Relaxed crystal structures

AgMgVO4 (Pnma), relaxed in r2SCAN+rVV10:
{"group": "Pnma", "cell": {"a": 9.366, "b": 6.662, "c": 5.301}, "sites": [["Ag", "4c", 0.1513, 0.25, 0.4943], ["Mg", "4a", 0, 0, 0], ["V", "4c", 0.322, 0.25, 0.0211], ["O", "4c", 0.1345, 0.25, 0.0576], ["O", "4c", 0.3843, 0.25, 0.711], ["O", "8d", 0.1141, 0.5506, 0.6823]]}

Mg2GeO4 (Pnma), relaxed in r2SCAN+rVV10:
{"group": "Pnma", "cell": {"a": 10.249, "b": 6.003, "c": 4.905}, "sites": [["Mg", "4a", 0, 0, 0], ["Mg", "4c", 0.2755, 0.25, 0.9926], ["Ge", "4c", 0.095, 0.25, 0.4357], ["O", "4c", 0.0918, 0.25, 0.7886], ["O", "4c", 0.4397, 0.25, 0.2293], ["O", "8d", 0.1651, 0.0205, 0.2653]]}

BiMgO(BO3) (Pnma), relaxed in r2SCAN+rVV10:
{"group": "Pnma", "cell": {"a": 5.864, "b": 6.204, "c": 8.658}, "sites": [["Mg", "4a", 0, 0, 0], ["Bi", "4c", 0.5064, 0.75, 0.125], ["B", "4c", 0.3009, 0.25, 0.2219], ["O", "4c", 0.407, 0.75, 0.3607], ["O", "4c", 0.3262, 0.25, 0.3784], ["O", "8d", 0.2863, 0.0604, 0.1355]]}

PbGaO(BO3) (Pnma), relaxed in r2SCAN+rVV10:
{"group": "Pnma", "cell": {"a": 6.932, "b": 5.88, "c": 8.267}, "sites": [["Ga", "4a", 0, 0, 0], ["Pb", "4c", 0.5566, 0.75, 0.1405], ["B", "4c", 0.2235, 0.25, 0.2635], ["O", "4c", 0.3959, 0.75, 0.3862], ["O", "4c", 0.3216, 0.25, 0.4084], ["O", "8d", 0.1729, 0.0464, 0.1922]]}

BiMgO(BO3) (Pnma), relaxed in r2SCAN+rVV10:
{"group": "Pnma", "cell": {"a": 6.766, "b": 5.92, "c": 8.603}, "sites": [["Mg", "4a", 0, 0, 0], ["Bi", "4c", 0.5723, 0.75, 0.1633], ["B", "4c", 0.2112, 0.25, 0.2831], ["O", "4c", 0.3897, 0.75, 0.3737], ["O", "4c", 0.2935, 0.25, 0.4261], ["O", "8d", 0.1629, 0.0515, 0.2036]]}

MgSbO(BO3) (Pnma), relaxed in r2SCAN+rVV10:
{"group": "Pnma", "cell": {"a": 7.014, "b": 5.816, "c": 8.365}, "sites": [["Mg", "4a", 0, 0, 0], ["Sb", "4c", 0.6067, 0.75, 0.1692], ["B", "4c", 0.219, 0.25, 0.2838], ["O", "4c", 0.3995, 0.75, 0.357], ["O", "4c", 0.3139, 0.25, 0.4225], ["O", "8d", 0.1635, 0.0482, 0.2049]]}

CaMgGeO4 (Pnma), relaxed in r2SCAN+rVV10:
{"group": "Pnma", "cell": {"a": 11.191, "b": 6.355, "c": 4.984}, "sites": [["Mg", "4a", 0, 0, 0], ["Ca", "4c", 0.2742, 0.25, 0.9879], ["Ge", "4c", 0.08, 0.25, 0.4218], ["O", "4c", 0.079, 0.25, 0.7701], ["O", "4c", 0.4418, 0.25, 0.2562], ["O", "8d", 0.1476, 0.0313, 0.2642]]}

PbMgGeO4 (Pnma), relaxed in r2SCAN+rVV10:
{"group": "Pnma", "cell": {"a": 12.228, "b": 6.486, "c": 5.004}, "sites": [["Mg", "4a", 0, 0, 0], ["Pb", "4c", 0.2849, 0.25, 0.9889], ["Ge", "4c", 0.0681, 0.25, 0.4287], ["O", "4c", 0.0637, 0.25, 0.7735], ["O", "4c", 0.4425, 0.25, 0.2607], ["O", "8d", 0.1288, 0.032, 0.278]]}

TlMgVO4 (Pnma), relaxed in r2SCAN+rVV10:
{"group": "Pnma", "cell": {"a": 9.456, "b": 7.233, "c": 5.636}, "sites": [["Tl", "4c", 0.154, 0.25, 0.5299], ["Mg", "4a", 0, 0, 0], ["V", "4c", 0.3212, 0.25, 0.0546], ["O", "4c", 0.1353, 0.25, 0.0258], ["O", "4c", 0.3913, 0.25, 0.7714], ["O", "8d", 0.1178, 0.5676, 0.7158]]}

PbMgO(TeO3) (Pnma), relaxed in r2SCAN+rVV10:
{"group": "Pnma", "cell": {"a": 7.406, "b": 6.261, "c": 9.419}, "sites": [["Mg", "4a", 0, 0, 0], ["Pb", "4c", 0.6049, 0.75, 0.1741], ["Te", "4c", 0.3431, 0.25, 0.2073], ["O", "4c", 0.3989, 0.75, 0.3845], ["O", "4c", 0.337, 0.25, 0.404], ["O", "8d", 0.1772, 0.0275, 0.1739]]}

LiMgAsO4 (Pnma), relaxed in r2SCAN+rVV10:
{"group": "Pnma", "cell": {"a": 10.357, "b": 5.931, "c": 4.849}, "sites": [["Li", "4a", 0, 0, 0], ["Mg", "4c", 0.2739, 0.25, 0.9914], ["As", "4c", 0.0933, 0.25, 0.4317], ["O", "4c", 0.0968, 0.25, 0.7768], ["O", "4c", 0.4436, 0.25, 0.2064], ["O", "8d", 0.1699, 0.0301, 0.2755]]}

BiMgO(BO3) (Pbcn), relaxed in r2SCAN+rVV10:
{"group": "Pbcn", "cell": {"a": 6.973, "b": 10.391, "c": 9.711}, "sites": [["Mg", "4a", 0, 0, 0], ["Mg", "4c", 0, 0.1545, 0.25], ["Bi", "8d", 0.0936, 0.3091, 0.9603], ["B", "8d", 0.2251, 0.9015, 0.239], ["O", "8d", 0.1879, 0.0133, 0.1737], ["O", "8d", 0.9003, 0.1686, 0.0603], ["O", "8d", 0.1718, 0.1182, 0.8765], ["O", "8d", 0.185, 0.2978, 0.1743]]}

BiMgO(BO3) (Pnma), relaxed in r2SCAN+rVV10:
{"group": "Pnma", "cell": {"a": 10.079, "b": 3.544, "c": 9.557}, "sites": [["Bi", "4c", 0.1331, 0.25, 0.5873], ["Mg", "4c", 0.0805, 0.25, 0.2051], ["B", "4c", 0.1688, 0.25, 0.8862], ["O", "4c", 0.0439, 0.25, 0.8229], ["O", "4c", 0.2794, 0.25, 0.7987], ["O", "4c", 0.1809, 0.25, 0.0289], ["O", "4c", -0.0036, 0.25, 0.3907]]}
